Relaxed structures: HPbSeBr

In HPbSeBr, one Br atom in 6 was replaced by S, Te or I. All runs used one cell of 24 atoms, in which the atoms and the lattice relaxed.

HPbSeBr (C2/m), relaxed in r2SCAN+rVV10:
{"group": "C2/m", "cell": {"a": 11.539, "b": 4.338, "c": 9.094, "beta": 116.75}, "sites": [["Br", "4i", 0.0936, 0.5, 0.8786], ["H", "4i", 0.0801, 0, 0.6452], ["Pb", "4i", 0.1794, 0, 0.1878], ["Se", "4i", 0.1809, 0, 0.5885]]}

HPbSeBr (C2/m), relaxed in rVV10:
{"group": "C2/m", "cell": {"a": 11.605, "b": 4.382, "c": 9.197, "beta": 116.57}, "sites": [["Br", "4i", 0.091, 0.5, 0.8781], ["H", "4i", 0.0785, 0, 0.6429], ["Pb", "4i", 0.1769, 0, 0.1876], ["Se", "4i", 0.1806, 0, 0.5865]]}

S substituting for Br in HPbSeBr (C2/m), 1 in 6, relaxed in r2SCAN+rVV10:
24
Lattice="5.6829 -6.3557 -0.2539 -5.6829 -6.3557 0.2539 3.8898 0 -8.5221" pbc="T T T"
S 2.423 -6.356 -7.611
Br 2.312 -10.631 -7.415
Br 2.312 -2.08 -7.415
Pb 5.117 -8.439 -6.995
Pb -0.169 -6.356 -6.977
Pb 5.117 -4.272 -6.995
H 7.286 -6.356 -5.724
H 1.649 -8.571 -5.555
H 1.649 -4.14 -5.555
Se 5.931 -6.356 -5.155
Se 0.288 -8.454 -5.01
Se 0.288 -4.258 -5.01
Se 3.695 -8.515 -3.528
Se 3.695 -4.196 -3.528
Se -1.967 -6.356 -3.263
H 2.297 -8.495 -3.079
H 2.297 -4.216 -3.079
H -3.36 -6.356 -2.794
Pb 4.331 -6.356 -1.7
Br 1.401 -10.531 -1.154
Pb -1.384 -8.338 -1.227
Pb -1.384 -4.374 -1.227
Br 1.401 -2.18 -1.154
Br 1.451 -6.356 -1.117

S substituting for Br in HPbSeBr (C2/m), 1 in 6, relaxed in rVV10:
24
Lattice="5.7299 -6.4249 -0.2498 -5.7299 -6.4249 0.2498 3.9123 0 -8.6011" pbc="T T T"
S 2.484 -6.425 -7.659
Br 2.344 -10.729 -7.475
Br 2.344 -2.12 -7.475
Pb 5.09 -8.523 -7.05
Pb 5.09 -4.327 -7.05
Pb -0.16 -6.425 -7.029
H 7.341 -6.425 -5.8
H 1.647 -8.725 -5.561
H 1.647 -4.125 -5.561
Se 5.982 -6.425 -5.183
Se 0.267 -8.555 -5.022
Se 0.267 -4.294 -5.022
Se 3.74 -8.585 -3.573
Se 3.74 -4.265 -3.573
Se -1.978 -6.425 -3.346
H 2.313 -8.534 -3.141
H 2.313 -4.316 -3.141
H -3.399 -6.425 -2.889
Pb 4.412 -6.425 -1.656
Pb -1.388 -8.442 -1.269
Pb -1.388 -4.408 -1.269
Br 1.388 -10.639 -1.177
Br 1.388 -2.21 -1.177
Br 1.462 -6.425 -1.112

Te substituting for Br in HPbSeBr (C2/m), 1 in 6, spin-polarized, relaxed in r2SCAN+rVV10:
24
Lattice="5.8295 -6.4428 -0.258 -5.8295 -6.4428 0.258 4.0147 0 -8.4058" pbc="T T T"
Br 2.458 -10.7 -7.324
Te 2.608 -6.443 -7.273
Br 2.458 -2.186 -7.324
Pb 5.367 -8.568 -6.984
Pb 5.367 -4.317 -6.984
Pb -0.382 -6.443 -6.716
H 7.495 -6.443 -5.693
H 1.61 -8.705 -5.308
H 1.61 -4.181 -5.308
Se 6.123 -6.443 -5.165
Se 0.214 -8.606 -4.861
Se 0.214 -4.279 -4.861
Se 3.785 -8.541 -3.523
Se 3.785 -4.344 -3.523
Se -2.066 -6.443 -3.293
H 2.403 -8.475 -3.029
H 2.403 -4.411 -3.029
H -3.457 -6.443 -2.818
Pb 4.505 -6.443 -1.629
Pb -1.464 -8.551 -1.397
Pb -1.464 -4.335 -1.397
Br 1.494 -10.698 -1.168
Br 1.494 -2.187 -1.168
Br 1.617 -6.443 -1.091

Te substituting for Br in HPbSeBr (C2/m), 1 in 6, spin-polarized, relaxed in rVV10:
24
Lattice="5.8785 -6.5138 -0.2521 -5.8785 -6.5138 0.2521 4.0368 0 -8.4787" pbc="T T T"
Br 2.508 -10.832 -7.397
Br 2.508 -2.196 -7.397
Te 2.646 -6.514 -7.278
Pb 5.388 -8.666 -7.063
Pb 5.388 -4.361 -7.063
Pb -0.405 -6.514 -6.768
H 7.556 -6.514 -5.703
H 1.615 -8.818 -5.324
H 1.615 -4.21 -5.324
Se 6.156 -6.514 -5.188
Se 0.197 -8.713 -4.875
Se 0.197 -4.314 -4.875
Se 3.804 -8.644 -3.576
Se 3.804 -4.383 -3.576
Se -2.089 -6.514 -3.358
H 2.405 -8.564 -3.066
H 2.405 -4.464 -3.066
H -3.5 -6.514 -2.873
Pb 4.569 -6.514 -1.648
Pb -1.449 -8.646 -1.419
Pb -1.449 -4.381 -1.419
Br 1.487 -10.83 -1.181
Br 1.487 -2.197 -1.181
Br 1.597 -6.514 -1.124

I substituting for Br in HPbSeBr (C2/m), 1 in 6, relaxed in r2SCAN+rVV10:
24
Lattice="5.8388 -6.5378 -0.1852 -5.8388 -6.5378 0.1852 3.9016 0 -8.2376" pbc="T T T"
Br 2.389 -10.879 -7.231
Br 2.389 -2.197 -7.231
I 2.443 -6.538 -7.12
Pb 5.355 -8.717 -6.855
Pb 5.355 -4.358 -6.855
Pb -0.633 -6.538 -6.55
H 7.406 -6.538 -5.387
H 1.513 -8.729 -5.126
H 1.513 -4.346 -5.126
Se 5.989 -6.538 -5.005
Se 0.091 -8.741 -4.758
Se 0.091 -4.334 -4.758
Se 3.645 -8.684 -3.491
Se 3.645 -4.391 -3.491
Se -2.178 -6.538 -3.302
H 2.316 -8.666 -2.867
H 2.316 -4.409 -2.867
H -3.531 -6.538 -2.734
Pb 4.523 -6.538 -1.741
Pb -1.336 -8.748 -1.598
Pb -1.336 -4.328 -1.598
Br 1.606 -10.913 -1.053
Br 1.642 -6.538 -1.054
Br 1.606 -2.163 -1.053

I substituting for Br in HPbSeBr (C2/m), 1 in 6, relaxed in rVV10:
24
Lattice="5.8901 -6.6102 -0.1976 -5.8901 -6.6102 0.1976 3.9512 0 -8.3053" pbc="T T T"
Br 2.473 -11.013 -7.306
Br 2.473 -2.208 -7.306
I 2.501 -6.61 -7.192
Pb 5.446 -8.812 -6.974
Pb 5.446 -4.409 -6.974
Pb -0.638 -6.61 -6.683
H 7.466 -6.61 -5.272
H 1.515 -8.792 -5.056
H 1.515 -4.429 -5.056
Se 5.993 -6.61 -5.026
Se 0.045 -8.832 -4.795
Se 0.045 -4.389 -4.795
Se 3.63 -8.799 -3.558
Se 3.63 -4.422 -3.558
Se -2.235 -6.61 -3.334
H 2.338 -8.792 -2.819
H 2.338 -4.429 -2.819
H -3.548 -6.61 -2.632
Pb 4.641 -6.61 -1.865
Pb -1.246 -8.844 -1.674
Pb -1.246 -4.377 -1.674
Br 1.599 -11.032 -1.091
Br 1.634 -6.61 -1.111
Br 1.599 -2.188 -1.091
